Relaxed crystal structures

Ra2InO3Cl (P4/nmm), relaxed in r2SCAN:
{"group": "P4/nmm", "origin": 2, "cell": {"a": 4.297, "c": 15.564}, "sites": [["Ra", "2c", 0.75, 0.75, 0.0949], ["Ra", "2c", 0.75, 0.75, 0.3514], ["In", "2c", 0.25, 0.25, 0.2123], ["O", "4f", 0.75, 0.25, 0.2353], ["O", "2c", 0.25, 0.25, 0.0779], ["Cl", "2c", 0.25, 0.25, 0.4252]]}
